Relaxed surfaces of Zn3BN3 (P63/mmc)

Miller indices refer to the conventional cell with roughly a = 3.4 Å, c = 16.3 Å. A slab's termination, or an adsorbate's site, needn't be the most stable one. Unless it was free, the lattice is the bulk crystal's, which may come from another functional.

A (10-10) slab (8 B, 24 N and 24 Zn atoms), relaxed in r2SCAN:
56
Lattice="3.3982 0 0 0 16.2632 0 0 0 24.7308" pbc="T T F"
N 0 12.197 7.008
Zn 0 10.289 7.117
Zn 0 14.106 7.117
N 1.699 9.429 7.732
N 1.699 14.966 7.732
B 1.699 0.05 7.933
B 1.699 8.081 7.933
Zn 1.699 12.197 7.951
N 1.699 1.335 8.224
Zn 1.699 4.066 8.23
N 1.699 6.796 8.224
N 0 4.066 8.907
Zn 0 1.922 9.027
Zn 0 6.21 9.027
Zn 1.699 10.139 9.797
Zn 1.699 14.256 9.797
N 1.699 12.197 9.941
N 0 9.454 10.733
N 0 14.941 10.733
B 0 0.011 10.902
Zn 0 4.066 10.927
B 0 8.121 10.902
Zn 0 12.197 10.889
N 0 1.338 11.079
N 0 6.793 11.079
N 1.699 4.066 11.858
Zn 1.699 2.006 11.999
Zn 1.699 6.126 11.999
Zn 0 10.138 12.731
Zn 0 14.257 12.731
N 0 12.197 12.873
N 1.699 9.47 13.652
N 1.699 14.925 13.652
Zn 1.699 4.066 13.842
B 1.699 8.143 13.829
Zn 1.699 12.197 13.804
B 1.699 16.252 13.829
N 1.699 1.322 13.997
N 1.699 6.809 13.997
N 0 4.066 14.79
Zn 0 2.007 14.933
Zn 0 6.124 14.933
Zn 1.699 10.054 15.703
Zn 1.699 14.341 15.703
N 1.699 12.197 15.824
N 0 9.467 16.506
Zn 0 12.197 16.501
N 0 14.928 16.506
Zn 0 4.066 16.779
B 0 8.182 16.798
B 0 16.213 16.798
N 0 1.297 16.998
N 0 6.835 16.998
Zn 1.699 2.157 17.614
Zn 1.699 5.974 17.614
N 1.699 4.066 17.723

A (21-30) slab (20 B, 60 N and 60 Zn atoms), relaxed in r2SCAN:
140
Lattice="8.9908 0 0 0 16.2632 0 0 0 24.6925" pbc="T T F"
N 0.629 12.197 6.859
Zn 0.66 10.254 7.079
Zn 0.66 14.141 7.079
B 2.6 8.138 7.363
N 2.395 9.458 7.364
N 2.395 14.937 7.364
B 2.6 16.257 7.363
N 2.786 1.314 7.479
N 2.786 6.817 7.479
Zn 2.752 4.066 7.553
Zn 2.344 12.197 7.602
N 4.625 4.066 7.669
Zn 4.46 2.137 7.922
Zn 4.46 5.994 7.922
N 6.411 12.197 8.098
Zn 6.453 10.298 8.249
Zn 6.453 14.096 8.249
N 8.234 9.445 8.278
N 8.234 14.95 8.278
B 8.347 0.035 8.436
B 8.347 8.097 8.436
Zn 8.347 12.197 8.385
N 8.48 1.324 8.677
N 1.315 4.066 8.726
N 8.48 6.808 8.677
Zn 1.378 1.904 8.764
Zn 8.468 4.066 8.767
Zn 1.378 6.227 8.764
Zn 3.168 10.09 9.105
Zn 3.168 14.304 9.105
N 3.243 12.197 9.237
B 5.165 0.016 9.536
B 5.165 8.116 9.536
N 5.093 9.452 9.473
N 5.093 14.942 9.473
N 5.241 1.349 9.64
Zn 5.156 4.066 9.604
N 5.241 6.782 9.64
Zn 5.138 12.197 9.582
Zn 7.148 1.975 9.999
N 7.053 4.066 9.957
Zn 7.148 6.157 9.999
Zn 8.964 10.133 10.21
Zn 8.964 14.262 10.21
N 0.014 12.197 10.268
Zn 1.946 4.066 10.644
N 1.866 9.464 10.637
N 1.866 14.931 10.637
B 1.935 0.008 10.69
B 1.935 8.123 10.69
Zn 1.923 12.197 10.707
N 2.013 1.345 10.752
N 2.013 6.786 10.752
Zn 3.9 2.012 11.126
N 3.858 4.066 11.063
Zn 3.9 6.12 11.126
Zn 5.74 10.146 11.368
N 5.787 12.197 11.437
Zn 5.74 14.249 11.368
N 7.66 9.472 11.693
Zn 7.724 12.197 11.749
N 7.66 14.923 11.693
Zn 7.724 4.066 11.823
B 7.712 8.134 11.796
B 7.712 16.261 11.796
N 7.758 1.332 11.902
N 7.758 6.8 11.902
N 0.659 4.066 12.121
Zn 0.705 2.003 12.195
Zn 0.705 6.128 12.195
Zn 2.506 10.135 12.497
Zn 2.506 14.26 12.497
N 2.552 12.197 12.572
N 4.444 9.464 12.79
N 4.444 14.931 12.79
B 4.49 0.003 12.897
Zn 4.477 4.066 12.943
B 4.49 8.129 12.897
Zn 4.478 12.197 12.869
N 4.541 1.34 12.999
N 4.541 6.791 12.999
Zn 6.462 2.014 13.325
N 6.415 4.066 13.255
Zn 6.462 6.118 13.325
Zn 8.302 10.143 13.566
N 8.344 12.197 13.63
Zn 8.302 14.252 13.566
N 1.198 9.477 13.94
N 1.198 14.918 13.94
Zn 1.288 4.066 13.986
B 1.276 8.14 14.003
Zn 1.265 12.197 14.049
B 1.276 16.255 14.003
N 1.345 1.332 14.056
N 1.345 6.799 14.056
N 3.197 4.066 14.424
Zn 3.238 2.001 14.483
Zn 3.238 6.13 14.483
Zn 5.054 10.106 14.694
N 5.149 12.197 14.736
Zn 5.054 14.288 14.694
Zn 7.064 4.066 15.11
N 6.961 9.481 15.052
Zn 7.045 12.197 15.088
N 6.961 14.914 15.052
N 7.108 1.321 15.219
N 7.108 6.811 15.219
B 7.037 8.147 15.157
B 7.037 16.248 15.157
N 8.959 4.066 15.456
Zn 0.043 1.959 15.587
Zn 0.043 6.173 15.587
Zn 1.833 10.036 15.929
Zn 3.734 12.197 15.925
Zn 1.833 14.359 15.929
N 3.722 9.455 16.015
N 1.896 12.197 15.966
N 3.722 14.94 16.015
Zn 3.855 4.066 16.307
B 3.855 8.167 16.257
B 3.855 16.228 16.257
N 3.968 1.314 16.414
Zn 5.748 2.167 16.444
Zn 5.748 5.965 16.444
N 3.968 6.818 16.414
N 5.791 4.066 16.594
Zn 7.742 10.269 16.771
Zn 7.742 14.126 16.771
N 7.577 12.197 17.023
Zn 0.867 4.066 17.09
Zn 0.459 12.197 17.139
N 0.425 9.446 17.213
N 0.425 14.949 17.213
B 0.611 0.007 17.329
N 0.816 1.326 17.329
N 0.816 6.805 17.329
B 0.611 8.125 17.329
Zn 2.551 2.122 17.613
Zn 2.551 6.01 17.613
N 2.582 4.066 17.833

A (11-20) slab (14 B, 42 N and 42 Zn atoms), relaxed in r2SCAN:
98
Lattice="5.8859 0 0 0 16.2632 0 0 0 24.1346" pbc="T T F"
N 4.988 4.066 6.895
N 0.898 12.197 6.895
B 2.943 0 6.996
B 2.943 8.132 6.996
N 3.15 1.319 7.056
Zn 4.89 2.134 7.126
Zn 4.89 5.998 7.126
N 3.15 6.812 7.056
N 2.736 9.451 7.056
Zn 0.996 10.265 7.126
Zn 0.996 14.129 7.126
N 2.736 14.944 7.056
Zn 3.14 4.066 7.232
Zn 2.746 12.197 7.232
B 0 0 8.628
Zn 2.06 1.959 8.615
Zn 2.06 6.173 8.615
B 0 8.132 8.628
Zn 3.826 10.091 8.615
Zn 3.826 14.304 8.615
N 0.115 1.336 8.65
Zn 0.026 4.066 8.669
N 1.953 4.066 8.67
N 0.115 6.796 8.65
N 5.771 9.467 8.65
N 3.933 12.197 8.67
Zn 5.86 12.197 8.669
N 5.771 14.927 8.65
B 2.943 0 10.384
N 3.019 1.339 10.388
Zn 4.965 2.01 10.366
Zn 2.957 4.066 10.375
N 4.921 4.066 10.363
Zn 4.965 6.122 10.366
N 3.019 6.792 10.388
B 2.943 8.132 10.384
N 2.867 9.471 10.388
Zn 0.921 10.142 10.366
N 0.965 12.197 10.363
Zn 2.929 12.197 10.375
Zn 0.921 14.253 10.366
N 2.867 14.924 10.388
B 0 0 12.067
N 0.065 1.339 12.067
Zn 2.023 2.015 12.067
Zn 0.015 4.066 12.067
N 1.974 4.066 12.067
Zn 2.023 6.117 12.067
N 0.065 6.792 12.067
B 0 8.132 12.067
N 5.821 9.471 12.067
Zn 3.863 10.146 12.067
N 3.912 12.197 12.067
Zn 5.871 12.197 12.067
Zn 3.863 14.249 12.067
N 5.821 14.924 12.067
N 3.019 1.339 13.746
N 3.019 6.792 13.746
N 2.867 9.471 13.746
N 2.867 14.924 13.746
B 2.943 0 13.75
Zn 4.965 2.01 13.768
Zn 2.957 4.066 13.76
N 4.921 4.066 13.772
Zn 4.965 6.122 13.768
B 2.943 8.132 13.75
Zn 0.921 10.142 13.768
N 0.965 12.197 13.772
Zn 2.929 12.197 13.76
Zn 0.921 14.253 13.768
B 0 0 15.507
N 0.115 1.336 15.484
Zn 2.06 1.959 15.519
Zn 0.026 4.066 15.465
N 1.953 4.066 15.465
Zn 2.06 6.173 15.519
N 0.115 6.796 15.484
B 0 8.132 15.507
N 5.771 9.467 15.484
Zn 3.826 10.091 15.519
N 3.933 12.197 15.465
Zn 5.86 12.197 15.465
Zn 3.826 14.304 15.519
N 5.771 14.927 15.484
Zn 3.14 4.066 16.903
Zn 2.746 12.197 16.903
Zn 4.89 2.134 17.008
Zn 4.89 5.998 17.008
Zn 0.996 10.265 17.008
Zn 0.996 14.129 17.008
B 2.943 0 17.138
N 3.15 1.319 17.079
N 3.15 6.812 17.079
B 2.943 8.132 17.138
N 2.736 9.451 17.079
N 2.736 14.944 17.079
N 4.988 4.066 17.239
N 0.898 12.197 17.239

A (20-21) slab (14 B, 42 N and 42 Zn atoms), relaxed in r2SCAN with the first 35 atoms held:
98
Lattice="3.3982 0 0 1.6991 32.6592 0 0 0 24.3811" pbc="T T F"
Zn 3.398 30.202 10.328
Zn 1.699 19.981 10.388
N 1.699 22.695 10.634
B 1.699 24.03 10.755
N 1.699 25.366 10.875
Zn 1.699 28.08 11.121
Zn 3.398 17.859 11.181
Zn 1.699 9.672 11.425
N 3.398 19.893 11.365
N 1.699 30.794 11.366
Zn 3.398 21.927 11.549
B 1.699 32.129 11.487
N 3.398 0.805 11.608
N 1.699 11.706 11.609
Zn 1.699 13.74 11.793
Zn 3.398 3.519 11.854
N 3.398 6.233 12.099
B 3.398 7.568 12.22
N 3.398 8.903 12.341
Zn 1.699 1.397 12.647
Zn 3.398 11.617 12.586
N 1.699 3.43 12.831
N 3.398 14.331 12.832
Zn 1.699 25.869 12.891
Zn 1.699 5.464 13.015
B 3.398 15.667 12.953
N 3.398 17.002 13.074
N 1.699 27.903 13.075
Zn 3.398 19.716 13.319
Zn 1.699 29.937 13.259
N 3.398 22.43 13.565
B 3.398 23.765 13.685
N 3.398 25.1 13.806
Zn 1.699 17.594 14.112
Zn 3.398 27.814 14.052
N 3.398 15.034 6.62
B 3.398 16.302 6.954
Zn 1.699 26.493 7.287
N 1.699 28.417 7.301
N 3.398 17.602 7.356
Zn 3.398 13.547 7.623
Zn 1.699 30.3 7.641
Zn 3.398 19.648 7.681
B 3.398 24.247 7.828
N 3.398 22.945 7.868
N 3.398 25.624 7.862
Zn 3.398 28.322 8.231
Zn 1.699 17.741 8.4
N 1.699 20.097 8.413
Zn 1.699 22.12 8.428
N 3.398 31.076 8.363
N 3.398 12.019 8.642
B 3.398 32.428 8.566
N 1.699 1.052 8.836
Zn 3.398 10.145 8.806
Zn 1.699 4.018 9.191
B 1.699 7.832 9.242
N 1.699 6.502 9.259
N 1.699 9.186 9.325
Zn 3.398 1.652 9.606
Zn 1.699 12.434 9.622
N 3.398 3.737 9.846
Zn 3.398 26.091 9.934
N 1.699 14.465 9.957
Zn 3.398 5.927 10.085
B 1.699 15.762 10.111
N 3.398 28.159 10.206
N 1.699 17.129 10.287
N 1.699 19.664 14.274
N 3.398 30.486 14.326
Zn 3.398 9.341 14.402
Zn 1.699 21.686 14.471
B 3.398 31.816 14.501
N 3.398 11.456 14.618
N 1.699 0.487 14.656
Zn 3.398 13.63 14.743
Zn 1.699 3.267 14.8
N 1.699 5.961 15.139
N 1.699 8.64 15.125
B 1.699 7.331 15.169
Zn 1.699 11.493 15.291
Zn 3.398 1.297 15.395
N 3.398 3.164 15.729
Zn 3.398 5.091 15.709
N 1.699 14.1 15.671
Zn 3.398 25.442 15.759
B 1.699 15.386 15.943
N 1.699 16.742 16.14
N 3.398 27.622 16.09
Zn 1.699 19.488 16.235
Zn 3.398 29.644 16.232
N 1.699 22.309 16.649
B 1.699 23.659 16.744
N 1.699 24.991 16.726
Zn 3.398 17.533 16.826
Zn 1.699 27.208 16.774
N 3.398 19.436 17.174
Zn 3.398 21.341 17.164
